Relaxed structures from a DFT study of these cases:
- tricarbonyl(trimethylenemethane)ruthenium adsorbed on a full inhibitor layer of trimethoxy(propyl)silane (bound by Si(nPr)(OMe)3 + H* → SiC5H13O2* + CH4O; 2.0 per nm²) on amorphous TiO2 with 4.1 OH per nm²
- the reaction [C5H13O2Si]* + Ru(tmm)(CO)3 → [C5H13O2Si]Ru(tmm)(CO)2* + CO (Ru(tmm)(CO)3 = tricarbonyl(trimethylenemethane)ruthenium) at a full inhibitor layer of trimethoxy(propyl)silane (bound by Si(nPr)(OMe)3 + H* → SiC5H13O2* + CH4O; 2.0 per nm²) on amorphous TiO2 with 4.1 OH per nm²
- the reaction Ru(tmm)(CO)3 → Ru(tmm)(CO)2* + CO (Ru(tmm)(CO)3 = tricarbonyl(trimethylenemethane)ruthenium) at a full inhibitor layer of trimethoxy(propyl)silane (bound by Si(nPr)(OMe)3 + H* → SiC5H13O2* + CH4O; 2.0 per nm²) on amorphous TiO2 with 4.1 OH per nm²
- the reaction O-H* + Ru(tmm)(CO)3 → O-Ru(CO)3(tmm·H)* (Ru(tmm)(CO)3 = tricarbonyl(trimethylenemethane)ruthenium) at a full inhibitor layer of trimethoxy(propyl)silane (bound by Si(nPr)(OMe)3 + H* → SiC5H13O2* + CH4O; 2.0 per nm²) on amorphous TiO2 with 4.1 OH per nm²
- tricarbonyl(trimethylenemethane)ruthenium adsorbed on a full inhibitor layer of trimethoxy(propyl)silane (bound by Si(nPr)(OMe)3 + H* → SiC5H13O2* + CH4O; 2.0 per nm²), less one molecule per cell, on amorphous TiO2 with 4.1 OH per nm²
- the reaction O-H* + Ru(tmm)(CO)3 → O-Ru(CO)3(tmm·H)* (Ru(tmm)(CO)3 = tricarbonyl(trimethylenemethane)ruthenium) at a full inhibitor layer of trimethoxy(propyl)silane (bound by Si(nPr)(OMe)3 + H* → SiC5H13O2* + CH4O; 2.0 per nm²), less one molecule per cell, on amorphous TiO2 with 4.1 OH per nm²
- the reaction Ru(tmm)(CO)3 → Ru(tmm)(CO)2* + CO (Ru(tmm)(CO)3 = tricarbonyl(trimethylenemethane)ruthenium) at a full inhibitor layer of trimethoxy(propyl)silane (bound by Si(nPr)(OMe)3 + H* → SiC5H13O2* + CH4O; 2.0 per nm²), less one molecule per cell, on amorphous TiO2 with 4.1 OH per nm²
- the reaction [C5H13O2Si]* + Ru(tmm)(CO)3 → [C5H13O2Si]Ru(tmm)(CO)2* + CO (Ru(tmm)(CO)3 = tricarbonyl(trimethylenemethane)ruthenium) at a full inhibitor layer of trimethoxy(propyl)silane (bound by Si(nPr)(OMe)3 + H* → SiC5H13O2* + CH4O; 2.0 per nm²), less one molecule per cell, on amorphous TiO2 with 4.1 OH per nm²

They can include metastable forms and reference structures, such as a clean host or a free molecule. Learned potentials proposed many of the starting structures, and made any amorphous part.

A slab (C15H42O81Si3Ti36), relaxed in r2SCAN+rVV10 with the first 47 atoms held:
177
Lattice="13 0 0 -6.5 11.2583 0 0 0 30" pbc="T T F"
O 7.145 3.862 6
O -3.152 5.491 6.403
O 4.19 3.112 6.476
O 3.922 0.177 6.751
Ti 8.773 4.061 6.781
O -2.293 8.465 6.923
O 9.6 2.466 7.042
Ti 5.65 3.967 7.07
Ti -2.344 6.75 7.475
Ti 3.905 1.723 7.724
O 5.365 5.664 7.66
Ti -2.189 10.043 7.885
O -0.652 6.258 7.987
Ti 9.406 1.253 8.396
O 8.118 4.448 8.43
O 4.618 8.38 8.356
O 4.009 11.092 8.418
O 5.609 2.754 8.466
O 7.615 0.843 8.588
O 2.293 1.978 8.579
O -0.467 9.516 8.633
O -3.709 9.711 8.83
Ti 5.281 6.845 9.042
O 4.681 0.531 9.054
O -3.212 6.684 9.059
O 7.301 7.459 9.077
O 1.489 4.777 9.332
O 6.505 10.214 9.357
Ti 4.756 9.804 9.48
Ti 6.247 1.338 9.596
Ti 8.244 5.801 9.605
Ti 0.101 5.889 9.558
Ti -5.105 9.102 9.731
O 9.809 2.031 9.945
O 3.756 6.204 9.909
Ti 1.299 1.832 10.098
Ti 0.307 9.35 10.187
O 2.165 9.78 10.227
O -0.526 1.768 10.281
O 6.402 5.481 10.282
O 0.693 7.411 10.531
Ti 2.87 4.807 10.566
O -1.097 5.112 10.661
O 4.293 3.589 10.766
O 5.373 8.192 10.752
O -0.17 11.157 10.923
O 1.778 0.325 10.963
O 6.78 2.572 11.054
Ti 10.988 1.415 11.201
O 8.89 5.044 11.159
O 1.82 3.077 11.336
O -1.387 8.99 11.292
O 4.393 10.703 11.311
Ti 5.811 4.257 11.443
O -4.364 8.722 11.398
Ti -2.462 4.95 11.829
Ti 2.641 10.134 11.969
O 8.756 0.717 12.143
O 10.69 3.061 12.122
O 1.98 5.521 12.098
Ti 1.512 7.294 12.292
Ti -2.853 8.566 12.333
O 4.732 5.595 12.42
Ti 5.083 7.507 12.367
O 3.12 8.125 12.361
O 0.918 9.349 12.423
O -2.44 6.762 12.534
Ti -0.778 10.426 12.613
Ti 2.093 0.044 12.727
Ti 7.44 1.849 12.671
O -2.725 10.591 12.759
O 6.833 7.042 12.97
O 11.867 1.192 13.081
Ti 1.85 3.355 13.193
O 6.383 3.849 13.295
O -5.738 10.267 13.378
O 6.246 0.746 13.464
O 2.006 1.597 13.605
O 5.351 8.878 13.622
O -2.263 4.738 13.777
O 0.442 6.84 13.817
Ti -1.466 2.995 13.854
O 0.233 3.739 13.885
H 0.188 5.903 13.892
Ti 5.301 10.773 13.904
O -1.146 9.181 14.009
O 8.415 2.556 14.11
O -3.799 8.172 14.058
Ti 7.288 8.378 14.055
O 3.447 10.526 14.096
O 3.29 3.902 14.155
Ti 4.788 4.878 14.226
Ti -2.959 6.42 14.421
O 4.309 6.531 14.831
H 7.122 0.325 14.966
Ti 7.519 4.094 15.048
O 8.518 5.581 15.033
Ti -0.344 8.197 15.245
O 1.462 8.741 15.229
O 10.814 2.434 15.381
O -1.649 6.845 15.528
O 7.851 0.289 15.613
O 5.876 11.141 15.575
O 5.898 4.531 15.684
O 6.754 7.93 15.73
Ti 9.104 1.807 15.766
H 0.751 2.498 15.772
Ti 2.643 9.943 15.772
O -4.647 10.508 15.9
H -2.595 10.592 16.104
Ti 5.055 7.485 16.205
H 3.136 2.054 16.253
O 4.05 8.961 16.392
O 8.207 3.127 16.525
H 2.284 4.425 16.469
H -3.347 9.049 16.541
Si 0.672 0.18 16.555
C -3.457 10.133 16.589
C 1.022 1.986 16.695
H 10.878 0.343 16.773
O 9.908 0.368 16.814
O -0.635 9.054 16.846
C 2.464 2.352 17.066
H 5.91 0.685 17.238
C 2.607 3.844 17.336
H 0.336 2.37 17.459
H 8.182 6.657 17.511
H 3.638 4.12 17.566
H -3.487 10.442 17.64
H 9.805 4.752 17.735
O 5.067 6.652 17.813
O 1.736 9.694 17.82
H 2.782 1.791 17.953
H -2.407 6.301 18.034
H 7.264 8.957 18.077
Si 0.085 9.788 18.09
O -6.155 11.005 18.086
H 1.978 4.135 18.179
C 5.99 0.281 18.252
H 7.3 4.452 18.307
C -3.165 5.61 18.41
C 8.462 6.268 18.496
H 5.61 9.407 18.543
H 4.964 0.259 18.643
C 6.659 9.697 18.609
H 7.889 1.177 18.787
H 3.27 8.699 18.788
C 2.666 9.594 18.926
H 3.303 10.477 18.919
H 6.518 2.247 18.954
C 7.375 5.304 18.991
C 6.845 1.216 19.118
Si 5.706 6.07 19.194
H 8.514 7.14 19.161
H -2.157 8.473 19.238
H -2.845 5.249 19.391
O -0.13 8.922 19.463
H 2.86 5.848 19.599
H 6.947 9.705 19.66
O 4.725 4.947 19.869
H 2.115 9.525 19.862
H 7.667 4.877 19.96
C -1.427 8.733 20.012
O 5.758 7.383 20.188
C 3.437 5.303 20.352
H -1.762 9.635 20.534
C 6.76 0.901 20.606
H 2.903 4.386 20.603
H -1.376 7.911 20.726
H 0.594 11.142 20.826
H 5.73 0.992 20.96
H 7.372 1.589 21.191
H 3.515 5.927 21.248
H 7.385 7.148 21.464
C 6.298 7.283 21.494
H 6.078 8.209 22.026
H 5.862 6.447 22.051

A slab (C22H48O84RuSi3Ti36), relaxed in r2SCAN+rVV10 with the first 47 atoms held:
194
Lattice="13 0 0 -6.5 11.2583 0 0 0 30" pbc="T T F"
O 7.145 3.862 6
O -3.152 5.491 6.403
O 4.19 3.112 6.476
O 3.922 0.177 6.751
Ti 8.773 4.061 6.781
O -2.293 8.465 6.923
O 9.6 2.466 7.042
Ti 5.65 3.967 7.07
Ti -2.344 6.75 7.475
Ti 3.905 1.723 7.724
O 5.365 5.664 7.66
Ti -2.189 10.043 7.885
O -0.652 6.258 7.987
Ti 9.406 1.253 8.396
O 8.118 4.448 8.43
O 4.618 8.38 8.356
O 4.009 11.092 8.418
O 5.609 2.754 8.466
O 7.615 0.843 8.588
O 2.293 1.978 8.579
O -0.467 9.516 8.633
O -3.709 9.711 8.83
Ti 5.281 6.845 9.042
O 4.681 0.531 9.054
O -3.212 6.684 9.059
O 7.301 7.459 9.077
O 1.489 4.777 9.332
O 6.505 10.214 9.357
Ti 4.756 9.804 9.48
Ti 6.247 1.338 9.596
Ti 8.244 5.801 9.605
Ti 0.101 5.889 9.558
Ti -5.105 9.102 9.731
O 9.809 2.031 9.945
O 3.756 6.204 9.909
Ti 1.299 1.832 10.098
Ti 0.307 9.35 10.187
O 2.165 9.78 10.227
O -0.526 1.768 10.281
O 6.402 5.481 10.282
O 0.693 7.411 10.531
Ti 2.87 4.807 10.566
O -1.097 5.112 10.661
O 4.293 3.589 10.766
O 5.373 8.192 10.752
O -0.17 11.157 10.923
O 1.778 0.325 10.963
O 6.803 2.542 11.046
Ti 10.973 1.442 11.212
O 8.888 5.033 11.153
O 1.84 3.072 11.328
O -1.382 8.985 11.28
O 4.412 10.715 11.344
Ti 5.837 4.205 11.406
O -4.339 8.812 11.412
Ti -2.466 4.96 11.823
Ti 2.613 10.236 11.968
O 8.765 0.782 12.144
O 10.705 3.083 12.128
O 2.008 5.507 12.111
Ti 1.543 7.296 12.286
Ti -2.813 8.596 12.341
Ti 5.101 7.467 12.356
O 3.135 8.078 12.355
O 0.921 9.356 12.434
O 4.813 5.568 12.474
O -2.467 6.769 12.529
Ti -0.728 10.464 12.619
Ti -4.409 11.253 12.7
Ti 7.426 1.947 12.798
O -2.695 10.629 12.766
O 6.889 7.079 12.944
O 11.818 1.216 13.136
Ti 1.91 3.332 13.171
O 6.375 3.731 13.211
O -5.804 10.26 13.357
O 6.3 0.726 13.502
O 1.983 1.56 13.557
O 5.321 8.802 13.681
O 0.28 3.765 13.831
O -2.265 4.744 13.784
Ti 5.283 10.736 13.805
Ti -1.412 3.05 13.866
H 0.275 5.91 13.942
O 0.526 6.849 13.888
O -1.216 9.112 13.964
O 3.387 10.426 13.958
O 3.396 3.791 14.119
O -3.82 8.19 14.074
Ti 7.271 8.369 14.089
Ti 4.932 4.711 14.231
O 8.388 2.525 14.275
Ti -2.992 6.438 14.406
O 4.381 6.338 14.928
O 8.525 5.596 15.046
H 8.631 1.098 15.239
Ti -0.406 8.167 15.21
O 1.351 8.937 15.194
Ti 7.773 3.978 15.322
O -1.669 6.817 15.527
O 5.686 11.096 15.53
H 0.827 2.36 15.601
O 11.17 2.651 15.569
Ti 2.694 9.939 15.641
O 6.032 4.26 15.696
O 6.723 7.834 15.767
O -4.889 10.295 15.909
O 8.953 0.617 16.052
H 3.152 1.83 16.065
H -2.876 9.933 16.092
H 6.293 0.618 16.198
Ti 5.019 7.433 16.189
O 3.977 8.932 16.353
Si 0.495 0.1 16.49
C 1.048 1.859 16.539
H 2.423 4.23 16.504
C -3.789 9.806 16.672
Ti 9.933 2.13 16.789
O 8.642 3.411 16.849
C 2.514 2.102 16.913
H -3.932 8.74 16.868
O -0.68 8.927 16.888
H 4.842 0.323 17.089
C 5.922 0.471 17.22
H 0.389 2.34 17.272
C 2.748 3.556 17.302
H 5.745 2.591 17.489
H 3.797 3.77 17.517
H -3.698 10.333 17.626
H 2.812 1.458 17.747
H 7.802 6.871 17.697
O 4.917 6.646 17.831
O 1.671 9.878 17.78
Si -0.009 10.069 17.812
H 1.942 7.819 18.047
C 6.136 1.74 18.055
O -0.576 5.017 18.054
H 9.599 5.19 18.149
H 6.575 8.977 18.15
O -6.32 11.053 18.057
H 7.204 1.946 18.155
H 2.167 3.801 18.195
H -2.781 6.837 18.154
O 10.733 1.823 18.291
C 2.168 8.758 18.559
H 3.245 8.855 18.648
C -0.941 4.179 18.73
C -3.443 6.143 18.679
C 8.121 6.639 18.718
H 5.114 9.852 18.66
C 6.205 9.869 18.662
H 7.195 4.684 18.758
H -2.188 8.792 19.131
C 7.146 5.62 19.328
Si 5.401 6.226 19.316
H 8.069 7.582 19.276
H 8.474 1.103 19.35
H 4.407 1.554 19.351
C 5.486 1.721 19.432
O -0.379 9.789 19.385
H 2.538 5.703 19.466
H 1.702 8.764 19.543
H -3.047 5.99 19.689
H 6.558 9.841 19.695
C 0.385 1.896 19.816
C -1.695 9.482 19.819
H 3.16 11.13 19.813
Ru -1.361 2.733 19.931
H 5.619 2.681 19.935
H -2.297 10.393 19.909
O 1.435 1.501 20.02
O 4.456 5.064 19.978
H 5.898 0.932 20.065
H 8.792 3.388 20.058
C 9.035 0.684 20.179
O 5.217 7.599 20.217
C 3.1 5.304 20.317
H 7.441 5.372 20.356
H 2.654 4.354 20.616
C 9.572 3.1 20.754
H -1.628 9.011 20.801
H 8.314 0.263 20.889
C 9.829 1.712 20.915
H 3.021 6.011 21.15
C -0.702 3.758 21.335
H 11.241 0.236 21.546
C 10.977 1.286 21.6
H 9.722 3.782 21.584
C 5.624 7.632 21.572
H 6.713 7.721 21.655
H 5.168 8.502 22.049
H 5.309 6.734 22.116
O -0.316 4.426 22.183
H 11.337 1.81 22.477

A slab (C22H48O84RuSi3Ti36), relaxed in r2SCAN+rVV10 with the first 47 atoms held:
194
Lattice="13 0 0 -6.5 11.2583 0 0 0 30" pbc="T T F"
O 7.145 3.862 6
O -3.152 5.491 6.403
O 4.19 3.112 6.476
O 3.922 0.177 6.751
Ti 8.773 4.061 6.781
O -2.293 8.465 6.923
O 9.6 2.466 7.042
Ti 5.65 3.967 7.07
Ti -2.344 6.75 7.475
Ti 3.905 1.723 7.724
O 5.365 5.664 7.66
Ti -2.189 10.043 7.885
O -0.652 6.258 7.987
Ti 9.406 1.253 8.396
O 8.118 4.448 8.43
O 4.618 8.38 8.356
O 4.009 11.092 8.418
O 5.609 2.754 8.466
O 7.615 0.843 8.588
O 2.293 1.978 8.579
O -0.467 9.516 8.633
O -3.709 9.711 8.83
Ti 5.281 6.845 9.042
O 4.681 0.531 9.054
O -3.212 6.684 9.059
O 7.301 7.459 9.077
O 1.489 4.777 9.332
O 6.505 10.214 9.357
Ti 4.756 9.804 9.48
Ti 6.247 1.338 9.596
Ti 8.244 5.801 9.605
Ti 0.101 5.889 9.558
Ti -5.105 9.102 9.731
O 9.809 2.031 9.945
O 3.756 6.204 9.909
Ti 1.299 1.832 10.098
Ti 0.307 9.35 10.187
O 2.165 9.78 10.227
O -0.526 1.768 10.281
O 6.402 5.481 10.282
O 0.693 7.411 10.531
Ti 2.87 4.807 10.566
O -1.097 5.112 10.661
O 4.293 3.589 10.766
O 5.373 8.192 10.752
O -0.17 11.157 10.923
O 1.778 0.325 10.963
O 6.802 2.542 11.046
Ti 10.973 1.443 11.212
O 8.887 5.033 11.153
O 1.839 3.072 11.328
O -1.382 8.985 11.281
O 4.412 10.715 11.346
Ti 5.837 4.204 11.405
O -4.34 8.811 11.412
Ti -2.467 4.961 11.822
Ti 2.612 10.238 11.968
O 8.764 0.783 12.143
O 10.704 3.083 12.127
O 2.008 5.507 12.111
Ti 1.544 7.296 12.286
Ti -2.814 8.597 12.342
Ti 5.101 7.467 12.355
O 3.135 8.077 12.355
O 0.921 9.356 12.434
O 4.812 5.568 12.472
O -2.467 6.77 12.529
Ti -0.728 10.461 12.62
Ti -4.408 11.253 12.701
Ti 7.424 1.947 12.8
O -2.696 10.628 12.767
O 6.888 7.077 12.945
O 11.819 1.218 13.135
Ti 1.909 3.332 13.171
O 6.375 3.73 13.211
O -5.801 10.261 13.36
O 6.297 0.727 13.501
O 1.983 1.56 13.559
O 5.322 8.803 13.677
O 0.28 3.767 13.832
O -2.266 4.744 13.781
Ti 5.282 10.737 13.801
Ti -1.412 3.051 13.865
H 0.283 5.91 13.946
O 0.533 6.849 13.893
O -1.216 9.112 13.968
O 3.387 10.428 13.958
O 3.396 3.791 14.119
O -3.82 8.189 14.075
Ti 7.269 8.367 14.089
Ti 4.93 4.713 14.229
O 8.384 2.522 14.279
Ti -2.992 6.438 14.406
O 4.376 6.34 14.925
O 8.526 5.594 15.046
Ti -0.402 8.164 15.21
O 1.348 8.952 15.193
H 8.644 1.105 15.25
Ti 7.77 3.979 15.323
O -1.667 6.813 15.524
O 5.682 11.093 15.527
H 0.807 2.353 15.602
O 11.167 2.658 15.569
Ti 2.698 9.944 15.643
O 6.029 4.266 15.696
O 6.719 7.832 15.767
O -4.892 10.291 15.919
H 3.135 1.84 16.047
O 8.968 0.623 16.062
H -2.896 9.859 16.124
H 6.302 0.593 16.172
Ti 5.016 7.429 16.191
O 3.975 8.929 16.354
Si 0.487 0.094 16.492
C 1.036 1.855 16.54
H 2.386 4.234 16.504
C -3.815 9.778 16.701
Ti 9.939 2.144 16.799
C 2.504 2.105 16.901
O 8.635 3.412 16.851
H -4 8.723 16.92
O -0.671 8.904 16.897
H 4.837 0.279 17.033
C 5.911 0.449 17.187
H 0.38 2.335 17.276
C 2.73 3.56 17.293
H 5.659 2.561 17.439
H 3.78 3.783 17.492
H -3.71 10.324 17.644
H 2.815 1.46 17.73
H 7.806 6.784 17.673
O 4.915 6.638 17.831
O 1.672 9.88 17.781
Si -0.008 10.062 17.807
C 6.081 1.731 18.012
H 7.141 1.976 18.107
H 1.936 7.821 18.065
H 6.58 8.966 18.132
O -6.34 11.044 18.056
H 2.162 3.795 18.196
O -0.539 5.049 18.174
H 9.611 5.133 18.211
H -2.785 6.786 18.169
O 10.744 1.863 18.303
C 2.171 8.764 18.566
H 3.249 8.857 18.645
C -3.448 6.103 18.707
C 8.111 6.587 18.706
H 5.126 9.82 18.693
C 6.217 9.85 18.663
C -0.903 4.189 18.824
H 7.176 4.635 18.779
H -2.174 8.776 19.114
H 8.044 7.547 19.232
H 4.366 1.471 19.314
C 7.132 5.582 19.331
Si 5.393 6.207 19.314
H 8.41 1.231 19.373
C 5.433 1.701 19.39
O -0.379 9.797 19.382
H 2.522 5.714 19.453
H 1.713 8.782 19.553
H -3.068 5.989 19.728
H 6.599 9.815 19.686
H 3.086 11.2 19.685
C 0.406 1.854 19.813
C -1.683 9.45 19.821
H 5.512 2.676 19.875
H 5.888 0.948 20.037
O 1.457 1.453 20.002
Ru -1.33 2.7 19.97
O 4.432 5.057 19.973
H -2.299 10.346 19.951
C 8.994 0.734 20.141
H 8.835 3.439 20.193
O 5.229 7.58 20.219
C 3.078 5.313 20.307
H 7.423 5.353 20.365
H 2.62 4.368 20.608
H 8.294 0.27 20.845
H -1.596 8.944 20.784
C 9.839 1.686 20.922
C 9.62 3.086 20.851
H 3.003 6.023 21.138
H 11.214 0.128 21.425
C -0.646 3.642 21.419
C 10.988 1.181 21.553
C 5.634 7.602 21.575
H 9.816 3.713 21.713
H 6.724 7.675 21.66
H 5.304 6.707 22.115
H 5.19 8.477 22.055
O -0.238 4.259 22.294
H 11.377 1.632 22.458

A slab (C22H48O84RuSi3Ti36), relaxed in r2SCAN+rVV10 with the first 47 atoms held:
194
Lattice="13 0 0 -6.5 11.2583 0 0 0 30" pbc="T T F"
O 7.145 3.862 6
O -3.152 5.491 6.403
O 4.19 3.112 6.476
O 3.922 0.177 6.751
Ti 8.773 4.061 6.781
O -2.293 8.465 6.923
O 9.6 2.466 7.042
Ti 5.65 3.967 7.07
Ti -2.344 6.75 7.475
Ti 3.905 1.723 7.724
O 5.365 5.664 7.66
Ti -2.189 10.043 7.885
O -0.652 6.258 7.987
Ti 9.406 1.253 8.396
O 8.118 4.448 8.43
O 4.618 8.38 8.356
O 4.009 11.092 8.418
O 5.609 2.754 8.466
O 7.615 0.843 8.588
O 2.293 1.978 8.579
O -0.467 9.516 8.633
O -3.709 9.711 8.83
Ti 5.281 6.845 9.042
O 4.681 0.531 9.054
O -3.212 6.684 9.059
O 7.301 7.459 9.077
O 1.489 4.777 9.332
O 6.505 10.214 9.357
Ti 4.756 9.804 9.48
Ti 6.247 1.338 9.596
Ti 8.244 5.801 9.605
Ti 0.101 5.889 9.558
Ti -5.105 9.102 9.731
O 9.809 2.031 9.945
O 3.756 6.204 9.909
Ti 1.299 1.832 10.098
Ti 0.307 9.35 10.187
O 2.165 9.78 10.227
O -0.526 1.768 10.281
O 6.402 5.481 10.282
O 0.693 7.411 10.531
Ti 2.87 4.807 10.566
O -1.097 5.112 10.661
O 4.293 3.589 10.766
O 5.373 8.192 10.752
O -0.17 11.157 10.923
O 1.778 0.325 10.963
O 6.783 2.562 11.087
Ti 10.987 1.415 11.202
O 8.9 5.047 11.16
O 1.814 3.078 11.346
O -1.389 8.986 11.258
O 4.379 10.718 11.284
Ti 5.815 4.246 11.438
O -4.383 8.753 11.418
Ti -2.45 4.947 11.833
Ti 2.648 10.139 11.97
O 10.667 3.049 12.148
O 1.965 5.528 12.097
O 8.771 0.729 12.178
Ti 1.51 7.299 12.295
Ti -2.833 8.586 12.315
O 4.688 5.588 12.363
Ti 5.064 7.512 12.361
O 3.117 8.146 12.355
O 0.914 9.358 12.414
O -2.423 6.771 12.507
Ti -0.755 10.449 12.602
Ti 2.127 0.059 12.727
Ti 7.47 1.866 12.727
O -2.697 10.615 12.724
O 6.795 6.982 12.965
O 11.895 1.178 13.093
Ti 1.867 3.365 13.216
O 6.339 3.874 13.321
O 6.278 0.734 13.476
O 5.441 8.95 13.503
O 2.131 1.617 13.602
O -5.579 10.296 13.59
O -2.172 4.762 13.777
O 0.453 6.869 13.83
Ti -1.475 2.973 13.863
O 0.243 3.662 13.917
H 0.176 5.942 13.916
O -1.188 9.156 13.947
O -3.786 8.161 14.038
Ti 7.299 8.333 14.02
Ti 5.326 10.784 13.963
O 3.474 10.521 14.11
O 8.347 2.568 14.219
O 3.257 3.985 14.224
Ti 4.754 4.97 14.177
Ti -2.9 6.452 14.391
O 4.268 6.668 14.671
O 8.576 5.576 14.947
H 7.15 0.393 15.022
Ti 7.47 4.18 15.033
Ti -0.346 8.277 15.231
O 1.454 8.811 15.19
O 10.744 2.427 15.381
O -1.624 6.9 15.537
O 5.91 4.85 15.64
H -3.754 10.508 15.571
O 5.876 11.096 15.624
O 7.866 0.339 15.681
O 6.75 7.916 15.689
Ti 2.671 9.96 15.791
Ti 9.08 1.855 15.949
H 1.838 1.899 15.991
O 5.226 2.023 15.955
H 0.188 2.45 16.081
Ti 5.046 7.43 16.158
O 4.082 8.927 16.339
C 0.963 1.927 16.648
O 8.092 3.252 16.584
C -3.762 10.189 16.618
C 4.418 2 16.74
H -2.23 4.78 16.69
H -3.506 9.13 16.657
O -0.647 9.237 16.78
Si 0.327 0.216 16.902
O 9.84 0.337 16.899
H 2.517 4.216 16.881
H 0.804 4.644 16.946
H 8.707 6.206 17.146
O -5.035 10.365 17.223
H -3.002 10.751 17.162
H 10.693 0.303 17.38
C 1.625 4.19 17.512
C -2.202 4.578 17.752
O 4.883 6.597 17.764
O 1.757 9.523 17.783
C 1.278 2.756 17.891
H -0.541 6.758 17.98
H -1.307 4.084 18.111
O 12.276 0.121 18.164
C 8.847 5.971 18.193
Si 0.111 9.562 18.17
H 5.74 0.585 18.297
H 2.106 2.304 18.44
H 1.823 4.81 18.387
Ru 8.912 3.7 18.55
H 0.416 2.751 18.569
C -2.928 5.419 18.646
H 1.146 6.881 18.575
H 3.566 9.039 18.639
C 0.093 7.021 18.831
H 8.236 6.526 18.892
C 2.655 9.561 18.919
O 4.488 4.328 19.029
C -0.295 11.161 19.017
C 9.66 2.151 19.245
Si 4.607 5.949 19.22
H 2.877 10.592 19.178
H 3.403 0.133 19.333
H 7.163 0.37 19.273
O -0.148 8.365 19.25
H 6.523 8.248 19.474
H -2.662 9.685 19.464
C 6.219 11.253 19.517
H -5.837 10.707 19.555
C 7.428 3.345 19.672
H -0.159 6.355 19.658
H 4.037 2.489 19.791
O 3.164 6.532 19.754
H 2.189 9.049 19.761
O 10.156 1.34 19.902
H -0.157 0.981 19.969
C 3.893 3.539 20.047
C 10.003 4.889 19.987
C -2.609 10.651 19.974
H 2.82 3.742 20.121
H 5.46 10.708 20.075
H 6.835 5.846 20.202
C -1.169 11.047 20.275
H -2.122 4.395 20.395
C 5.929 6.409 20.44
O 6.735 3.066 20.548
C 6.236 7.909 20.476
H 9.378 5.397 20.714
H 5.324 8.465 20.724
H 5.344 0.749 20.798
H -3.194 10.57 20.893
H 4.359 3.714 21.023
H -0.728 10.315 20.957
C 2.782 6.713 21.103
H 1.78 7.145 21.118
H 8.277 7.786 21.193
H 5.631 6.064 21.439
C 7.334 8.263 21.471
H 7.51 9.339 21.517
H 3.46 7.396 21.626
H 2.758 5.765 21.65
H 7.074 7.922 22.476
